Relaxed structures from a DFT study of an O vacancy near the interface of amorphous HfO2 on amorphous InGaZn4O7

They can include metastable forms and reference structures, such as a clean host or a free molecule. Learned potentials proposed many of the starting structures, and made any amorphous part.

A periodic cell (Ga22Hf80In22O313Zn88, charge +1, net moment 1 μB), relaxed in HSE06:
525
Lattice="11 11 0 -11 11 0 0 0 26.5684" pbc="T T T"
O -6.57 8.635 0.054
O 4.422 8.629 0.076
O 2.974 6.486 0.607
O -0.032 7.135 0.552
O 2.98 17.489 0.61
O -0.028 18.135 0.558
In 1.472 2.559 0.831
In 1.504 13.543 0.847
O -4.199 8.983 0.878
O 6.799 8.984 0.881
O -1.271 9.513 0.894
O -1.273 20.513 0.893
Zn 0.164 10.816 1.034
Zn 0.148 21.826 1.022
Zn -3.651 7.113 1.096
Zn -3.655 18.111 1.092
O -4.823 5.556 1.317
Zn -8.125 8.402 1.322
Zn 2.864 8.397 1.331
O -9.106 10.012 1.332
O -4.827 16.555 1.311
O 1.873 9.989 1.447
Zn -5.093 12.819 1.415
Zn 5.899 12.813 1.436
O 1.335 15.506 1.449
O 1.317 4.514 1.464
O -5.811 10.998 1.474
O 5.177 10.992 1.506
In -3.007 10.527 1.553
In 7.993 10.529 1.558
Zn 4.403 6.003 1.924
Zn 4.407 17.005 1.925
O -0.141 1.611 2.002
O -0.126 12.61 2.009
Zn -7.665 11.102 2.081
Zn 3.33 11.075 2.15
Zn -0.825 7.926 2.192
Zn -0.84 18.917 2.187
O -3.189 12.446 2.271
O 7.807 12.444 2.287
Zn -5.445 9.19 2.438
Zn 5.561 9.183 2.446
O -8.382 12.886 2.452
O 2.627 12.874 2.477
O -5.629 14.248 2.587
O 5.378 14.245 2.61
O -2.119 4.127 2.688
Zn -4.099 4.375 2.709
O -2.127 15.119 2.699
Zn -4.103 15.373 2.707
Ga -1.707 2.369 2.758
O -2.57 7.242 2.784
O -6.746 7.841 2.77
O 4.257 7.838 2.777
Ga -1.7 13.362 2.755
O -2.583 18.236 2.786
Zn 1.471 5.183 3.228
Zn 1.464 16.179 3.215
O 3.449 5.468 3.622
O -3.947 9.96 3.561
O 7.053 9.957 3.563
O 3.446 16.464 3.609
Zn 0.977 1.85 3.693
O 0.1 6.483 3.687
Zn 0.98 12.841 3.719
In -7.281 14.22 3.736
O 0.084 17.473 3.678
In 3.718 14.225 3.75
O -0.72 9.144 3.933
O -7.029 10.566 3.936
O -0.736 20.142 3.931
O 3.968 10.547 3.999
In -1.979 5.695 4.13
In -1.988 16.691 4.134
O 1.718 3.527 4.439
Zn -2.801 8.646 4.406
Zn 8.19 8.639 4.406
Zn -5.242 11.214 4.378
Zn 5.759 11.204 4.395
O 1.709 14.534 4.43
O -1.057 1.863 4.489
Ga 3.718 7.154 4.455
O -1.059 12.853 4.491
Ga 3.7 18.144 4.452
O -3.933 4.859 4.635
O 2.207 8.313 4.634
O -3.95 15.868 4.636
O 2.187 19.318 4.555
Zn -0.87 10.917 4.716
Zn 10.109 10.924 4.7
Ga 0.409 7.917 4.8
Ga 0.4 18.909 4.787
O -9.741 11.296 5.047
O -6.009 13.064 5.034
Ga -8.282 10.027 5.097
O 1.267 11.295 5.106
O 4.973 13.059 5.051
Ga 2.728 10.024 5.184
Zn -4.668 14.355 5.507
Zn 6.323 14.351 5.5
O -2.755 7.175 5.675
O -5.958 7.398 5.656
O 5.036 7.395 5.685
O -2.766 18.174 5.68
Zn 0.964 4.615 5.941
O -1.021 4.917 5.866
Zn 0.964 15.621 5.933
O -1.03 15.916 5.871
Zn -1.495 3.023 6.089
Zn -4.509 6.129 6.083
O -2.1 10.408 6.119
O 8.879 10.43 6.109
Zn -1.485 14.017 6.092
Zn -4.517 17.126 6.099
O -5.004 10.848 6.372
O 5.99 10.838 6.379
O 2.22 16.977 6.431
O 2.201 5.954 6.511
Ga 1.159 1.317 6.613
O 0.025 7.897 6.586
O 0.024 18.891 6.574
Zn -5.657 8.978 6.743
Ga 1.156 12.308 6.676
O 7.724 13.401 6.749
Zn 5.326 8.979 6.779
O -7.685 9.545 6.79
Zn -6.351 12.296 6.769
Zn 4.627 12.271 6.779
O -3.276 13.397 6.758
O 0.388 2.923 6.943
O 3.333 9.578 6.888
Ga -3.329 11.484 6.935
O 0.39 13.931 6.94
O -5.675 15.48 6.932
O 5.335 15.506 6.906
Ga 7.649 11.495 6.95
In -1.573 6.522 7.325
In -1.59 17.522 7.328
Zn -0.879 20.517 7.326
Zn -0.846 9.525 7.373
O -8.176 12.138 7.367
Zn 3.656 5.22 7.523
O 2.814 12.143 7.452
Zn 3.654 16.232 7.492
O 0.169 0.184 7.689
Zn 1.824 7.474 7.7
Zn 1.848 18.472 7.658
O 0.128 11.218 7.75
O -3.38 5.483 8.01
O -3.415 16.491 8.026
O -4.662 8.302 8.34
Ga -8.388 10.395 8.335
O 6.301 8.306 8.38
In 6.547 14.625 8.436
Ga 2.632 10.412 8.478
O -5.804 12.986 8.547
O 5.218 12.987 8.514
In -4.443 14.614 8.454
Zn 0.621 3.847 8.732
O -0.318 5.552 8.737
O -3.314 11.213 8.742
Zn 0.603 14.85 8.731
O -0.362 16.542 8.743
O -1.647 19.355 8.734
O -1.604 8.354 8.777
O 7.675 11.223 8.756
O 1.484 19.993 8.849
O 3.489 6.832 8.929
O 1.459 9.009 8.868
O 2.565 15.079 8.936
O 3.48 17.814 8.88
O 2.583 4.058 9.005
Zn -7.702 13.271 9.231
Zn 3.287 13.296 9.231
Ga 0.205 0.865 9.405
Zn -6.381 8.279 9.419
O -6.819 10.189 9.447
Zn 4.598 8.325 9.491
Zn -5.234 11.429 9.528
Ga 0.219 11.879 9.473
In -4.27 6.404 9.628
O 4.165 10.217 9.617
Zn 5.716 11.497 9.621
O -8.981 11.7 9.749
In -4.315 17.403 9.652
O -0.319 2.529 9.821
In -3.284 9.281 9.791
In 7.662 9.3 9.795
O -0.353 13.546 9.829
O 2.011 11.699 9.863
O -5.673 15.803 10.096
O 5.349 15.841 10.054
In -0.063 8.923 10.344
In -0.11 19.883 10.255
O 10.099 10.82 10.371
O -0.925 10.861 10.438
Zn 8.224 12.314 10.441
O -3.66 14.043 10.443
O 7.345 14.078 10.414
In 3.296 5.458 10.49
Ga -0.723 5.887 10.473
Zn -2.736 12.292 10.473
In 3.293 16.417 10.464
Ga -0.782 16.866 10.477
O -4.958 7.944 10.842
O -2.568 6.079 10.887
O 6.016 7.933 10.885
O -2.623 17.062 10.904
O 0.523 7.083 11.089
O -4.11 10.913 11.061
O 6.878 10.94 11.1
O 4.025 13.054 11.068
O 0.456 18.085 11.075
O -6.987 12.889 11.167
In -7.759 10.819 11.289
Zn -5.452 14.239 11.4
Zn 5.54 14.289 11.39
O -2.068 8.832 11.51
In 3.304 10.942 11.545
O -2.11 19.818 11.47
Zn -2.575 4.219 11.619
O -0.564 4.499 11.705
Zn -2.629 15.217 11.69
O -0.625 15.511 11.726
Zn -0.258 2.554 11.787
Zn -0.29 13.587 11.787
O 1.565 9.749 11.939
O -9.466 9.761 11.897
O 3.657 17.831 12.032
O 2.251 15.555 12.092
Zn 2.026 18.902 12.114
O 2.326 4.561 12.152
O 3.713 6.832 12.156
Zn 2.046 7.912 12.214
Zn 9.362 10.563 12.223
Zn -1.622 10.574 12.313
O 9.056 12.551 12.306
O -6.486 9.617 12.408
O -1.98 12.553 12.411
Zn 2.677 13.619 12.441
Zn -8.287 13.668 12.356
Ga -5.894 7.844 12.528
Zn -2.704 7.345 12.556
Ga 5.157 7.921 12.615
O 4.685 9.699 12.596
Zn -2.731 18.349 12.557
Zn -4.673 10.592 12.841
O 1.067 1.749 12.944
Zn 6.327 10.777 12.958
O 0.943 12.791 13.002
Zn 0.531 5.422 13.094
Zn 0.565 16.428 13.054
O -5.793 14.935 13.212
O 5.085 14.975 13.189
O -4.481 6.983 13.389
O -2.848 4.061 13.537
O 6.525 6.998 13.463
O 3.672 11.889 13.468
Zn 3.58 5.176 13.571
O -2.802 15.123 13.624
Zn -10.009 10.806 13.664
Zn 1.059 10.814 13.724
Zn 3.397 16.017 13.681
O 1.39 7.07 13.812
O -5.904 11.747 13.759
O 6.476 12.61 13.781
O 1.389 18.145 13.768
O -1.436 6.621 13.874
Ga 8.216 13.234 13.873
O -1.478 17.681 13.899
O -0.819 20.958 13.865
Zn -4.548 5.041 13.963
O -0.809 9.938 13.95
Ga -2.588 13.31 14.064
Zn -4.501 16.069 14.101
O -3.79 9.532 14.217
O 7.169 9.594 14.287
Zn -0.275 19.111 14.322
Zn -0.237 8.07 14.382
Zn -6.856 10.165 14.407
O -7.94 13.784 14.353
O 2.848 14.146 14.426
O -0.064 4.191 14.608
O -6.481 8.167 14.623
Zn 4.036 10.235 14.63
O -0.02 15.374 14.644
Hf 4.721 13.232 14.692
O 4.517 8.18 14.751
O -8.719 9.813 14.841
O 2.173 9.611 14.871
Hf -6.091 13.357 14.893
Hf 1.168 2.643 14.997
Hf 0.953 13.618 15.022
O 9.278 12.511 15.184
Hf -1.741 5.183 15.303
O -1.282 12.908 15.337
O 3.091 5.669 15.386
Hf -2.25 10.185 15.441
Hf 8.743 10.347 15.384
Hf -1.687 16.285 15.378
Hf 2.576 18.727 15.387
Hf 2.591 7.658 15.463
Hf -4.498 7.823 15.484
Hf 6.519 7.877 15.549
O 3.083 16.777 15.471
O -3.746 5.864 15.573
O -10.086 11.843 15.588
O 1.098 11.753 15.596
O -3.683 16.97 15.679
O 4.733 11.689 16.037
O -5.783 15.035 16.021
O -2.548 8.308 16.129
O 5.043 14.77 16.052
O 0.664 19.037 16.129
O -2.52 19.387 16.142
O -2.846 3.717 16.214
O 0.664 7.896 16.204
O -2.793 14.833 16.315
O -3.371 11.589 16.382
O -6.208 12.168 16.443
O 7.505 11.484 16.53
O -0.751 21.038 16.636
O -0.738 9.939 16.711
O 1.902 3.311 16.754
O 1.761 14.285 16.802
O -5.152 9.228 16.865
Hf 1.335 10.237 16.908
Hf -9.675 10.286 16.859
O -1.232 5.985 17.045
O 5.381 6.632 17.045
O -5.549 6.669 16.99
O 5.883 9.149 17.03
O -8.07 8.792 17.145
Hf 3.335 15.611 17.138
Hf 3.414 4.683 17.167
O 2.93 8.8 17.19
O -1.126 17.066 17.153
Hf -2.206 13.127 17.315
Hf 8.709 13.054 17.262
Hf -4.39 4.743 17.369
Hf -4.353 15.803 17.434
Hf -0.84 7.938 17.544
Hf -0.893 19.081 17.469
Hf 5.841 11.121 17.666
Hf -5.065 11.159 17.675
O -0.724 3.507 18.022
Hf -6.479 8.006 18.141
O -9.043 11.71 18.054
O 1.966 11.669 18.118
Hf 4.499 8 18.204
O -0.737 14.53 18.158
O -0.816 1.054 18.305
O 2.946 6.28 18.278
O -0.753 12.03 18.297
O 3.004 17.259 18.307
O -3.701 13.981 18.399
O 7.28 13.956 18.37
Hf 0.933 2.315 18.494
Hf 0.949 13.297 18.523
O -6.092 15.288 18.51
O 4.9 15.335 18.477
O 0.379 20.404 18.63
O -3.289 5.86 18.733
O 0.412 9.297 18.729
O -3.269 16.947 18.797
O -2.237 8.703 18.902
O -6.175 9.937 18.945
O -3.37 11.441 18.888
O -2.215 19.719 18.93
O 4.755 9.94 18.998
O 7.563 11.409 18.974
O 0.17 6.663 19.143
O 2.343 3.838 19.159
Hf -1.408 5.095 19.151
O 5.126 12.54 19.207
O 2.37 14.836 19.159
Hf -1.399 16.16 19.229
O -5.811 12.534 19.29
O 0.325 17.877 19.347
Hf -1.59 10.627 19.577
Hf 9.389 10.648 19.586
O -5.354 7.463 19.806
O 5.641 7.458 19.84
Hf 1.819 5.695 20.052
Hf -6.797 14.246 20.098
Hf 4.242 14.288 20.074
Hf 1.886 16.709 20.068
Hf -3.309 7.672 20.253
Hf 7.687 7.695 20.274
Hf -3.771 13.057 20.347
O -2.291 3.646 20.41
Hf 7.265 13.047 20.357
Hf 1.099 19.788 20.37
O 0.698 1.996 20.494
Hf 1.178 8.931 20.499
O 0.668 13.072 20.534
O -2.342 14.731 20.454
O 2.751 7.595 20.594
O -8.551 10.312 20.575
O 2.456 10.434 20.649
Hf -6.585 10.992 20.561
Hf 4.416 11.054 20.584
O 2.771 18.576 20.643
O -0.011 4.665 20.722
O -1.978 12.188 20.813
O -0.021 15.71 20.751
O -1.989 6.401 20.917
O 9.033 12.151 20.875
O -1.966 17.461 20.955
O -0.093 10.443 21.071
O -5.102 14.467 21.123
O 5.937 14.482 21.099
O -0.082 21.354 21.052
O 3.535 4.989 21.17
O -7.626 12.67 21.194
O 3.397 12.759 21.191
O 3.566 15.984 21.205
O -2.598 9.549 21.268
O 8.377 9.553 21.293
O -4.759 11.51 21.402
O 6.218 11.551 21.43
Hf -0.895 2.754 21.555
Hf -0.963 13.791 21.573
Hf -6.273 7.41 21.662
Hf 4.719 7.431 21.675
O -6.221 9.462 21.877
O 4.758 9.484 21.887
Hf -9.371 11.713 21.854
Hf 1.627 11.865 21.886
O -0.019 8.006 22.039
O -4.232 7.983 22.118
O 6.745 7.997 22.145
O 0.001 19.01 22.074
O 1.403 5.962 22.295
O 1.428 16.943 22.332
Hf -0.776 5.9 22.45
Hf -0.752 16.93 22.483
O -5.242 5.919 22.639
O 5.738 5.922 22.637
Hf -4.311 10.026 22.669
Hf 6.654 10.045 22.693
O 7.813 13.541 22.672
O -3.162 13.554 22.66
O -0.125 1.166 22.932
O 1.728 3.252 22.93
Hf -1.046 9.902 22.868
O 1.713 14.175 22.924
Hf -1.074 20.889 22.855
O 1.58 9.725 22.996
O -9.344 9.754 23.036
O -0.138 12.188 22.98
Hf -4.451 15.112 22.976
Hf 6.545 15.1 22.985
Hf 2.94 4.683 23.114
Hf 2.915 15.629 23.127
O -0.689 3.96 23.189
O -0.688 14.976 23.218
O 3.568 7.336 23.344
O -2.707 5.507 23.429
O -2.72 16.513 23.432
O 3.607 18.358 23.359
Hf 1.532 7.704 23.477
O -2.667 10.918 23.543
Hf 1.578 18.729 23.46
O 8.315 10.899 23.566
O -6.38 14.523 23.626
O 4.622 14.505 23.632
O -2.132 8.307 23.784
O -8.628 12.015 23.805
O 2.457 11.966 23.784
O -2.126 19.285 23.782
Hf -3.852 7.103 24.084
Hf -3.858 18.109 24.094
O -5.247 11.643 24.225
O 5.742 11.628 24.244
Hf 0.558 2.476 24.485
O -0.041 6.74 24.48
O -4.877 8.925 24.457
O 6.099 8.923 24.475
Hf 0.504 13.5 24.528
O -0.012 17.746 24.484
Hf -3.243 12.527 24.626
Hf 7.772 12.528 24.634
O 2.445 5.726 24.812
O -0.2 9.705 24.776
Hf -6.922 12.914 24.845
O 2.479 16.691 24.818
O -0.204 20.707 24.76
Zn -1.842 4.153 24.888
Hf 4.09 12.9 24.867
Zn -1.869 15.179 24.904
Hf -9.133 10.445 25.04
Hf 1.864 10.452 25.002
O -3.814 14.6 24.958
O 7.201 14.597 24.972
O -1.439 2.119 25.085
O -1.466 13.14 25.128
O -5.359 6.136 25.24
O 5.625 6.142 25.241
O 2.163 8.437 25.28
O 2.149 19.41 25.292
Hf -7.055 7.161 25.428
Hf 3.932 7.174 25.429
O 2.412 2.952 25.578
O 2.393 13.939 25.564
Hf -1.121 19.121 25.647
O 0.004 4.122 25.736
Hf -1.138 8.125 25.654
O -7.299 11.055 25.744
O -0.017 15.15 25.746
O 3.683 11.052 25.785
O -2.788 7.016 25.903
O -2.781 18.019 25.905
O 0.832 0.926 26.042
Hf -5.402 10.21 26.012
Hf 5.586 10.21 26.038
O 0.837 11.915 26.04
O -3.681 11.393 26.284
O 7.305 11.405 26.301
Zn -5.08 15.421 26.251
Zn 5.937 15.421 26.26
Hf 1.101 5.664 26.385
O -5.881 13.631 26.372
O 5.115 13.637 26.394
Hf 1.114 16.675 26.38
